Relaxed structures: Fm-3m TiC(100) on Fm-3m Rh(100)

4 cells of TiC(100) on 5 of Rh(100), with [01-1] along [01-3]; the film is strained by −1.9% and −1.9% in the plane and +1.1% along its normal. The learned potential PET-MAD placed the film on the substrate, for up to three pairs of terminations. DFT then relaxed up to 6 Å on each side of the interface, with the rest of the substrate held and the rest of the film rigid, and the same atoms of each slab alone.

The interface (24 C, 35 Rh and 24 Ti atoms), relaxed in r2SCAN+rVV10:
83
Lattice="2.6831 5.3662 0 -5.3662 2.6831 0 0 0 38.4" pbc="T T F"
Rh -5.361 2.68 7.069
Rh -2.678 2.68 7.069
Rh 0.005 2.68 7.069
Rh -2.678 5.363 7.069
Rh 0.005 5.363 7.069
Rh -1.34 1.339 8.877
Rh -4.023 4.022 8.877
Rh -1.34 4.022 8.877
Rh 1.343 4.022 8.877
Rh -1.34 6.706 8.877
Rh -5.366 2.683 10.77
Rh -2.683 2.683 10.77
Rh 0.001 2.683 10.77
Rh -2.683 5.366 10.77
Rh 0.001 5.366 10.77
Rh -1.342 1.342 12.665
Rh -4.025 4.025 12.665
Rh -1.342 4.025 12.665
Rh 1.342 4.025 12.665
Rh -1.342 6.708 12.665
Rh 0.001 0.007 14.552
Rh -2.689 2.685 14.55
Rh 0.006 2.683 14.552
Rh -2.684 5.361 14.55
Rh 0.001 5.367 14.57
Rh -1.321 1.388 16.426
Rh -1.366 3.984 16.425
Rh 1.387 4.003 16.427
Rh -1.383 6.731 16.424
Rh -4.023 4.026 16.482
Rh 0 5.366 18.041
Rh -0.104 0.123 18.427
Rh -2.802 2.578 18.435
Rh 0.116 2.79 18.429
Rh -2.576 5.255 18.436
C -0.649 0.671 20.414
C -3.317 2.065 20.424
C 0.639 3.369 20.415
C -2.028 4.765 20.424
Ti -4.023 4.057 20.53
Ti 0.005 5.404 20.513
Ti -1.339 2.722 20.572
Ti -2.681 6.741 20.572
C 0.003 5.401 22.644
Ti -0.664 0.699 22.669
Ti -3.344 2.052 22.669
C -1.339 2.719 22.662
Ti 0.666 3.385 22.669
C -4.022 4.06 22.65
Ti -2.014 4.738 22.669
C -2.681 6.743 22.662
C -0.668 0.705 24.825
C -3.35 2.048 24.825
Ti -1.339 2.719 24.834
C 0.672 3.389 24.825
Ti -4.022 4.06 24.83
C -2.01 4.733 24.825
Ti 0.003 5.402 24.834
Ti -2.68 6.744 24.834
Ti -0.668 0.707 27.005
Ti -3.351 2.049 27.005
C -1.339 2.718 27.015
Ti 0.673 3.39 27.005
C -4.022 4.059 27.015
Ti -2.01 4.732 27.005
C 0.003 5.401 27.015
C -2.681 6.742 27.015
C -0.669 0.706 29.188
C -3.353 2.048 29.188
Ti -1.339 2.72 29.167
C 0.672 3.389 29.188
Ti -4.022 4.061 29.167
C -2.011 4.731 29.188
Ti 0.002 5.403 29.167
Ti -2.681 6.744 29.167
Ti -0.669 0.707 31.278
Ti -3.352 2.049 31.278
Ti 0.673 3.39 31.278
Ti -2.01 4.732 31.278
C -1.339 2.72 31.387
C -4.022 4.061 31.387
C 0.002 5.403 31.387
C -2.681 6.744 31.387

The strained slab of Fm-3m TiC(100) alone (24 C and 24 Ti atoms), relaxed in r2SCAN+rVV10:
48
Lattice="2.6831 5.3662 0 -5.3662 2.6831 0 0 0 24" pbc="T T F"
C -0.669 0.711 6.513
C -3.352 2.052 6.513
C 0.673 3.394 6.513
C -2.01 4.735 6.513
Ti -1.34 2.723 6.623
Ti -4.023 4.065 6.623
Ti 0.002 5.406 6.623
Ti -2.681 6.748 6.623
C -1.34 2.723 8.718
C -4.023 4.064 8.718
C 0.002 5.406 8.718
C -2.681 6.747 8.718
Ti -0.669 0.71 8.755
Ti -3.352 2.052 8.755
Ti 0.673 3.393 8.755
Ti -2.01 4.735 8.755
C -0.669 0.71 10.9
C -3.352 2.051 10.9
Ti -1.339 2.722 10.917
C 0.673 3.393 10.9
Ti -4.022 4.064 10.917
C -2.01 4.734 10.9
Ti 0.002 5.405 10.917
Ti -2.681 6.747 10.917
Ti -0.668 0.71 13.086
Ti -3.352 2.052 13.086
C -1.339 2.721 13.097
Ti 0.673 3.393 13.086
C -4.022 4.062 13.097
Ti -2.01 4.735 13.086
C 0.002 5.404 13.097
C -2.681 6.745 13.097
Ti -1.34 2.723 15.249
Ti -4.023 4.064 15.249
Ti 0.002 5.406 15.249
Ti -2.681 6.747 15.249
C -0.67 0.709 15.269
C -3.353 2.051 15.269
C 0.672 3.392 15.269
C -2.011 4.734 15.269
Ti -0.669 0.71 17.36
Ti -3.352 2.052 17.36
Ti 0.673 3.393 17.36
Ti -2.011 4.735 17.36
C -1.34 2.723 17.469
C -4.023 4.064 17.469
C 0.002 5.406 17.469
C -2.681 6.747 17.469
